Relaxed structures from a DFT study of BO adsorbed on Al-terminated RuAl(100)

They can include metastable forms and reference structures, such as a clean host or a free molecule. Learned potentials proposed many of the starting structures, and made any amorphous part.

A slab (Al48BORu36), relaxed in rev-vdW-DF2 with the first 48 atoms held:
86
Lattice="10.7907 0 0 -4.1503 9.9606 0 0 0 25" pbc="T T F"
Al 0 0 6
Al 4.15 0.83 6
Al 8.3 1.66 6
Al 1.66 2.49 6
Al 5.81 3.32 6
Al -0.83 4.15 6
Al 3.32 4.98 6
Al 7.471 5.81 6
Al 0.83 6.64 6
Al 4.98 7.471 6
Al -1.66 8.3 6
Al 2.49 9.131 6
Ru 2.075 0.415 7.496
Ru 6.225 1.245 7.496
Ru -0.415 2.075 7.496
Ru 3.735 2.905 7.496
Ru 7.886 3.735 7.496
Ru 1.245 4.565 7.496
Ru 5.395 5.395 7.496
Ru -1.245 6.225 7.496
Ru 2.905 7.056 7.496
Ru 7.055 7.886 7.496
Ru 0.415 8.716 7.496
Ru 4.565 9.546 7.496
Al 0 0 8.993
Al 4.15 0.83 8.993
Al 8.3 1.66 8.993
Al 1.66 2.49 8.993
Al 5.81 3.32 8.993
Al -0.83 4.15 8.993
Al 3.32 4.98 8.993
Al 7.471 5.81 8.993
Al 0.83 6.64 8.993
Al 4.98 7.471 8.993
Al -1.66 8.3 8.993
Al 2.49 9.131 8.993
Ru 2.075 0.415 10.489
Ru 6.225 1.245 10.489
Ru -0.415 2.075 10.489
Ru 3.735 2.905 10.489
Ru 7.886 3.735 10.489
Ru 1.245 4.565 10.489
Ru 5.395 5.395 10.489
Ru -1.245 6.225 10.489
Ru 2.905 7.056 10.489
Ru 7.055 7.886 10.489
Ru 0.415 8.716 10.489
Ru 4.565 9.546 10.489
Al 6.627 9.957 11.95
Al 4.165 0.833 11.976
Al 8.287 1.665 11.977
Al 1.678 2.5 11.954
Al 5.817 3.307 12.002
Al -0.838 4.153 11.96
Al 3.324 4.97 11.958
Al 7.466 5.809 11.963
Al 0.828 6.639 11.956
Al 4.982 7.474 11.956
Al -1.66 8.298 11.955
Al 2.485 9.139 11.971
Ru 2.046 0.411 13.491
Ru -0.382 2.085 13.498
Ru 3.768 2.902 13.528
Ru 7.865 3.73 13.537
Ru 1.241 4.565 13.525
Ru 5.389 5.418 13.533
Ru -1.244 6.231 13.508
Ru 2.906 7.037 13.501
Ru 7.05 7.895 13.524
Ru 0.421 8.722 13.526
Ru 4.545 9.556 13.518
Ru 6.226 1.249 13.901
Al 3.994 0.793 14.807
Al 8.459 1.695 14.809
Al 1.693 2.502 14.774
Al -0.847 4.159 14.774
Al 3.304 4.968 14.78
Al 7.488 5.824 14.779
Al 0.822 6.637 14.78
Al 4.979 7.488 14.781
Al -1.664 8.296 14.776
Al 2.513 8.99 14.831
Al 6.625 9.959 14.778
Al 5.767 3.563 14.996
B 6.149 1.629 15.815
O 5.963 2.547 16.711

A slab (Al48BORu36), relaxed in rev-vdW-DF2 with the first 48 atoms held:
86
Lattice="10.7907 0 0 -4.1503 9.9606 0 0 0 25" pbc="T T F"
Al 0 0 6
Al 4.15 0.83 6
Al 8.3 1.66 6
Al 1.66 2.49 6
Al 5.81 3.32 6
Al -0.83 4.15 6
Al 3.32 4.98 6
Al 7.471 5.81 6
Al 0.83 6.64 6
Al 4.98 7.471 6
Al -1.66 8.3 6
Al 2.49 9.131 6
Ru 2.075 0.415 7.496
Ru 6.225 1.245 7.496
Ru -0.415 2.075 7.496
Ru 3.735 2.905 7.496
Ru 7.886 3.735 7.496
Ru 1.245 4.565 7.496
Ru 5.395 5.395 7.496
Ru -1.245 6.225 7.496
Ru 2.905 7.056 7.496
Ru 7.055 7.886 7.496
Ru 0.415 8.716 7.496
Ru 4.565 9.546 7.496
Al 0 0 8.993
Al 4.15 0.83 8.993
Al 8.3 1.66 8.993
Al 1.66 2.49 8.993
Al 5.81 3.32 8.993
Al -0.83 4.15 8.993
Al 3.32 4.98 8.993
Al 7.471 5.81 8.993
Al 0.83 6.64 8.993
Al 4.98 7.471 8.993
Al -1.66 8.3 8.993
Al 2.49 9.131 8.993
Ru 2.075 0.415 10.489
Ru 6.225 1.245 10.489
Ru -0.415 2.075 10.489
Ru 3.735 2.905 10.489
Ru 7.886 3.735 10.489
Ru 1.245 4.565 10.489
Ru 5.395 5.395 10.489
Ru -1.245 6.225 10.489
Ru 2.905 7.056 10.489
Ru 7.055 7.886 10.489
Ru 0.415 8.716 10.489
Ru 4.565 9.546 10.489
Al 5.824 3.324 11.949
Al 10.784 0.013 12.001
Al 4.132 0.82 11.954
Al 8.314 1.655 11.977
Al 1.646 2.487 11.976
Al -0.825 4.142 11.971
Al 3.32 4.982 11.955
Al 7.469 5.806 11.956
Al 0.832 6.641 11.955
Al 4.984 7.472 11.963
Al -1.664 8.311 11.958
Al 2.498 9.128 11.96
Ru 2.043 0.418 13.528
Ru 6.192 1.235 13.498
Ru 3.764 2.909 13.491
Ru 7.905 3.725 13.518
Ru 1.239 4.558 13.526
Ru 5.401 5.386 13.524
Ru -1.246 6.244 13.5
Ru 2.904 7.049 13.508
Ru 7.061 7.862 13.532
Ru 0.419 8.716 13.525
Ru 4.586 9.55 13.536
Ru -0.416 2.071 13.902
Al 4.117 0.818 14.774
Al 8.141 1.625 14.809
Al 1.816 2.527 14.807
Al 5.825 3.322 14.778
Al -0.853 4.29 14.831
Al 3.324 4.984 14.776
Al 7.471 5.793 14.781
Al 0.838 6.644 14.78
Al 4.963 7.456 14.779
Al -1.643 8.312 14.78
Al 2.508 9.122 14.774
Al 6.684 9.717 14.995
B -0.34 1.69 15.814
O -0.154 0.772 16.709

A slab (Al48BORu36), relaxed in rev-vdW-DF2 with the first 48 atoms held:
86
Lattice="10.7907 0 0 -4.1503 9.9606 0 0 0 25" pbc="T T F"
Al 0 0 6
Al 4.15 0.83 6
Al 8.3 1.66 6
Al 1.66 2.49 6
Al 5.81 3.32 6
Al -0.83 4.15 6
Al 3.32 4.98 6
Al 7.471 5.81 6
Al 0.83 6.64 6
Al 4.98 7.471 6
Al -1.66 8.3 6
Al 2.49 9.131 6
Ru 2.075 0.415 7.496
Ru 6.225 1.245 7.496
Ru -0.415 2.075 7.496
Ru 3.735 2.905 7.496
Ru 7.886 3.735 7.496
Ru 1.245 4.565 7.496
Ru 5.395 5.395 7.496
Ru -1.245 6.225 7.496
Ru 2.905 7.056 7.496
Ru 7.055 7.886 7.496
Ru 0.415 8.716 7.496
Ru 4.565 9.546 7.496
Al 0 0 8.993
Al 4.15 0.83 8.993
Al 8.3 1.66 8.993
Al 1.66 2.49 8.993
Al 5.81 3.32 8.993
Al -0.83 4.15 8.993
Al 3.32 4.98 8.993
Al 7.471 5.81 8.993
Al 0.83 6.64 8.993
Al 4.98 7.471 8.993
Al -1.66 8.3 8.993
Al 2.49 9.131 8.993
Ru 2.075 0.415 10.489
Ru 6.225 1.245 10.489
Ru -0.415 2.075 10.489
Ru 3.735 2.905 10.489
Ru 7.886 3.735 10.489
Ru 1.245 4.565 10.489
Ru 5.395 5.395 10.489
Ru -1.245 6.225 10.489
Ru 2.905 7.056 10.489
Ru 7.055 7.886 10.489
Ru 0.415 8.716 10.489
Ru 4.565 9.546 10.489
Al 10.787 0.002 11.97
Al 4.155 0.827 11.971
Al 8.303 1.664 11.983
Al 1.651 2.488 11.969
Al 5.814 3.317 11.97
Al -0.832 4.147 11.972
Al 3.319 4.991 11.971
Al 7.472 5.801 11.97
Al 0.835 6.647 11.975
Al 4.975 7.473 11.971
Al -1.65 8.304 11.97
Al 2.486 9.125 11.984
Ru 2.074 0.415 13.524
Ru 6.244 1.231 13.511
Ru -0.432 2.071 13.544
Ru 3.727 2.912 13.518
Ru 7.888 3.718 13.544
Ru 1.245 4.566 13.525
Ru 5.396 5.394 13.524
Ru -1.244 6.225 13.525
Ru 7.065 7.881 13.518
Ru 4.545 9.558 13.511
Ru 2.904 7.073 13.556
Ru 0.431 8.721 13.556
Al 4.166 0.844 14.776
Al 1.65 2.485 14.789
Al 5.812 3.295 14.781
Al -0.83 4.151 14.801
Al 3.322 4.992 14.792
Al 7.47 5.799 14.789
Al 0.828 6.636 14.802
Al 4.987 7.49 14.776
Al -1.65 8.306 14.792
Al 6.616 9.953 14.781
Al 8.318 1.687 14.966
Al 2.479 9.115 14.961
B 7.589 0.593 16.667
O 2.741 9.505 16.853

A slab (Al48BORu36), relaxed in rev-vdW-DF2 with the first 48 atoms held:
86
Lattice="10.7907 0 0 -4.1503 9.9606 0 0 0 25" pbc="T T F"
Al 0 0 6
Al 4.15 0.83 6
Al 8.3 1.66 6
Al 1.66 2.49 6
Al 5.81 3.32 6
Al -0.83 4.15 6
Al 3.32 4.98 6
Al 7.471 5.81 6
Al 0.83 6.64 6
Al 4.98 7.471 6
Al -1.66 8.3 6
Al 2.49 9.131 6
Ru 2.075 0.415 7.496
Ru 6.225 1.245 7.496
Ru -0.415 2.075 7.496
Ru 3.735 2.905 7.496
Ru 7.886 3.735 7.496
Ru 1.245 4.565 7.496
Ru 5.395 5.395 7.496
Ru -1.245 6.225 7.496
Ru 2.905 7.056 7.496
Ru 7.055 7.886 7.496
Ru 0.415 8.716 7.496
Ru 4.565 9.546 7.496
Al 0 0 8.993
Al 4.15 0.83 8.993
Al 8.3 1.66 8.993
Al 1.66 2.49 8.993
Al 5.81 3.32 8.993
Al -0.83 4.15 8.993
Al 3.32 4.98 8.993
Al 7.471 5.81 8.993
Al 0.83 6.64 8.993
Al 4.98 7.471 8.993
Al -1.66 8.3 8.993
Al 2.49 9.131 8.993
Ru 2.075 0.415 10.489
Ru 6.225 1.245 10.489
Ru -0.415 2.075 10.489
Ru 3.735 2.905 10.489
Ru 7.886 3.735 10.489
Ru 1.245 4.565 10.489
Ru 5.395 5.395 10.489
Ru -1.245 6.225 10.489
Ru 2.905 7.056 10.489
Ru 7.055 7.886 10.489
Ru 0.415 8.716 10.489
Ru 4.565 9.546 10.489
Al 0.009 0.005 11.955
Al 4.157 0.817 11.978
Al 8.3 1.662 11.959
Al 1.659 2.479 11.955
Al 5.812 3.321 11.959
Al -0.832 4.149 11.959
Al 3.321 4.991 11.955
Al 7.47 5.808 11.959
Al 0.823 6.654 11.978
Al 4.97 7.466 11.955
Al -1.645 8.299 11.978
Al 2.475 9.132 11.978
Ru 2.093 0.403 13.518
Ru 6.221 1.239 13.528
Ru -0.412 2.073 13.53
Ru 3.731 2.931 13.506
Ru 7.886 3.735 13.512
Ru 1.249 4.54 13.506
Ru 5.392 5.397 13.53
Ru -1.241 6.231 13.528
Ru 2.887 7.067 13.518
Ru 7.03 7.879 13.506
Ru 4.59 9.552 13.507
Ru 0.415 8.716 13.908
Al 0.019 0.008 14.782
Al 4.124 0.981 14.827
Al 8.298 1.669 14.782
Al 1.66 2.47 14.782
Al 5.82 3.322 14.782
Al -0.839 4.149 14.782
Al 3.32 5.001 14.782
Al 7.472 5.801 14.782
Al 0.855 6.49 14.827
Al 4.961 7.462 14.782
Al -1.81 8.266 14.827
Al 2.639 9.165 14.827
B 0.409 8.715 15.915
O 0.399 8.714 17.168
